Relaxed surfaces of NiBiSe (Pmn21)

Miller indices refer to the conventional cell with roughly a = 3.9 Å, b = 5.2 Å, c = 6.2 Å. A slab's termination, or an adsorbate's site, needn't be the most stable one. Unless it was free, the lattice is the bulk crystal's, which may come from another functional.

A (110) slab (6 Bi, 6 Ni and 6 Se atoms), relaxed in RPBE:
18
Lattice="6.3192 0 0 0 6.564 0 0 0 22.1917" pbc="T T F"
Bi 5.466 1.283 7.228
Se 4.136 4.503 7.376
Ni 6.27 3.716 8.053
Ni 3.29 0.054 8.224
Se 0.926 5.962 8.499
Bi 2.383 2.598 8.567
Se 4.133 0.204 10.458
Bi 5.52 3.444 10.513
Ni 0.05 5.977 10.93
Ni 3.21 2.359 11.261
Se 0.973 1.568 11.734
Bi 2.36 4.892 11.679
Bi 5.542 5.737 13.625
Se 4.085 2.374 13.693
Ni 0.131 1.718 13.968
Ni 3.111 4.62 14.139
Se 0.976 3.833 14.816
Bi 2.306 0.489 14.964

A (110) slab with OH added as an adsorbate (6 Bi, 1 H, 6 Ni, 1 O and 6 Se atoms), relaxed in RPBE with the first 10 atoms held:
20
Lattice="6.3192 0 0 0 6.564 0 0 0 22.1917" pbc="T T F"
Bi 5.466 1.283 5.978
Se 4.136 4.503 6.126
Ni 6.27 3.716 6.803
Ni 3.29 0.054 6.974
Se 0.926 5.962 7.249
Bi 2.383 2.598 7.317
Se 4.133 0.204 9.208
Bi 5.52 3.444 9.263
Ni 0.05 5.977 9.68
Ni 3.21 2.359 10.011
Bi 2.359 4.881 10.444
Se 0.982 1.561 10.483
Se 4.113 2.489 12.424
Bi 5.513 5.84 12.358
Ni 0.11 1.882 12.709
Ni 3.139 4.664 12.931
Se 0.982 3.936 13.563
Bi 2.29 0.584 13.669
O 2.765 0.832 15.734
H 2.323 1.624 16.09

A (110) slab with OH added as an adsorbate (6 Bi, 1 H, 6 Ni, 1 O and 6 Se atoms), relaxed in RPBE with the first 10 atoms held:
20
Lattice="6.3192 0 0 0 6.564 0 0 0 22.1917" pbc="T T F"
Bi 5.466 1.283 5.978
Se 4.136 4.503 6.126
Ni 6.27 3.716 6.803
Ni 3.29 0.054 6.974
Se 0.926 5.962 7.249
Bi 2.383 2.598 7.317
Se 4.133 0.204 9.208
Bi 5.52 3.444 9.263
Ni 0.05 5.977 9.68
Ni 3.21 2.359 10.011
Bi 2.366 4.887 10.413
Se 0.966 1.582 10.562
Bi 5.561 5.698 12.29
Se 4.142 2.382 12.371
Ni 0.283 1.595 12.833
Ni 3.172 4.617 12.857
Se 1.055 3.9 13.5
Bi 2.496 0.515 13.842
O 0.057 1.004 14.685
H 0.093 1.808 15.235

A (110) slab with OH added as an adsorbate (6 Bi, 1 H, 6 Ni, 1 O and 6 Se atoms), relaxed in RPBE with the first 10 atoms held:
20
Lattice="6.3192 0 0 0 6.564 0 0 0 22.1917" pbc="T T F"
Bi 5.466 1.283 5.978
Se 4.136 4.503 6.126
Ni 6.27 3.716 6.803
Ni 3.29 0.054 6.974
Se 0.926 5.962 7.249
Bi 2.383 2.598 7.317
Se 4.133 0.204 9.208
Bi 5.52 3.444 9.263
Ni 0.05 5.977 9.68
Ni 3.21 2.359 10.011
Bi 2.365 4.894 10.41
Se 0.964 1.571 10.604
Se 4.106 2.416 12.3
Bi 5.613 5.677 12.354
Ni 0.211 1.582 12.873
Ni 3.185 4.629 12.853
Se 1.083 3.889 13.579
Bi 2.585 0.52 13.758
O 5.65 1.11 14.527
H 6.233 0.779 15.232
